Relaxed crystal structures

Li2MnN2 (P-3m1), relaxed in r2SCAN+rVV10:
{"group": "P-3m1", "cell": {"a": 2.995, "c": 5.269}, "sites": [["Mn", "1a", 0, 0, 0], ["N", "2d", "1/3", "2/3", 0.2042], ["Li", "2d", "1/3", "2/3", 0.6385]]}

MnBe2C2 (P-3m1), relaxed in r2SCAN:
{"group": "P-3m1", "cell": {"a": 2.997, "c": 4.862}, "sites": [["Mn", "1a", 0, 0, 0], ["C", "2d", "1/3", "2/3", 0.2523], ["Be", "2d", "1/3", "2/3", 0.6344]]}

Li2MnN2 (I-4), relaxed in r2SCAN+rVV10:
{"group": "I-4", "cell": {"a": 4.948, "c": 8.197}, "sites": [["Mn", "2a", 0, 0, 0], ["Mn", "2c", 0, 0.5, 0.25], ["N", "8g", 0.1784, 0.2383, 0.1232], ["Li", "4e", 0, 0, 0.3147], ["Li", "4f", 0, 0.5, 0.5637]]}

Mg2MnC2 (P-3m1), relaxed in r2SCAN+rVV10:
{"group": "P-3m1", "cell": {"a": 3.109, "c": 7.48}, "sites": [["Mn", "1a", 0, 0, 0], ["C", "2d", "1/3", "2/3", 0.1425], ["Mg", "2d", "1/3", "2/3", 0.6932]]}

Na2MnN2 (P-3m1), relaxed in r2SCAN+rVV10:
{"group": "P-3m1", "cell": {"a": 3.009, "c": 8.763}, "sites": [["Mn", "1a", 0, 0, 0], ["N", "2d", "1/3", "2/3", 0.1167], ["Na", "2d", "1/3", "2/3", 0.7097]]}

Li2MnN2 (I-4), relaxed in r2SCAN+rVV10:
{"group": "I-4", "cell": {"a": 6.623, "c": 4.873}, "sites": [["Mn", "2a", 0, 0, 0], ["Mn", "2c", 0, 0.5, 0.25], ["N", "8g", 0.0454, 0.2138, 0.2053], ["Li", "8g", 0.1818, 0.2114, 0.5749]]}

Li2MnN2 (I41/amd), relaxed in r2SCAN:
{"group": "I4_1/amd", "origin": 1, "cell": {"a": 4.02, "c": 9.685}, "sites": [["Mn", "4a", 0, 0, 0], ["N", "8e", 0, 0, 0.2098], ["Li", "8e", 0, 0, 0.4055]]}

Na2MnN2 (I-4), relaxed in r2SCAN+rVV10:
{"group": "I-4", "cell": {"a": 6.734, "c": 5.667}, "sites": [["Mn", "2a", 0, 0, 0], ["Mn", "2c", 0, 0.5, 0.25], ["N", "8g", 0.0241, 0.22, 0.1703], ["Na", "8g", 0.1415, 0.2492, 0.5939]]}

Li2MnN2 (Ibam), relaxed in r2SCAN+rVV10:
{"group": "Ibam", "cell": {"a": 4.872, "b": 8.336, "c": 4.884}, "sites": [["Li", "8g", 0, 0.3099, 0.25], ["Mn", "4a", 0, 0, 0.25], ["N", "8j", 0.1868, 0.1196, 0]]}

Mn(CN)2 (P-43m), relaxed in r2SCAN+rVV10:
{"group": "P-43m", "cell": {"a": 6.052}, "sites": [["Mn", "1a", 0, 0, 0], ["Mn", "1b", 0.5, 0.5, 0.5], ["C", "4e", 0.1974, 0.1974, 0.1974], ["N", "4e", 0.3081, 0.3081, 0.3081]]}
